Relaxed point defects in Sc5Pt5ZnPd4Sn4 (R3m)

Each is one defect in a periodic cell, named by the atoms that it adds and removes. Nearby atoms may have rearranged, and its site needn't be the most stable one. Unless it was free, the lattice is the bulk crystal's, which may come from another functional.

One interstitial He atom (HePd4Pt5Sc5Sn4Zn), relaxed in r2SCAN with the lattice free:
20
Lattice="2.2878 -3.9625 0.0001 -0.0531 -7.9557 0.0313 -0.0073 -21.1382 -18.5661" pbc="T T T"
Sn 0.042 -26.458 -17.619
Pt 0.067 -23.802 -16.706
Sc 0.13 -21.124 -15.809
Pd 0.177 -18.454 -14.847
Sn 0.216 -23.715 -13.92
Pt 0.343 -21 -12.93
Sc 0.328 -18.367 -11.932
Pt 0.423 -15.671 -11.233
Zn 0.125 -13.202 -10.241
Pt 2.138 -14.681 -9.247
Sc 2.164 -19.949 -8.551
Pd 2.126 -17.329 -7.539
Sn 2.21 -14.639 -6.503
Pd 2.256 -11.971 -5.709
Sc -0.053 -13.304 -4.672
Pd -0.017 -10.641 -3.647
Sn 0.01 -7.984 -2.836
Pt 0.035 -5.328 -1.85
Sc 0.061 -2.672 -0.862
He 0.012 -7.983 0.002
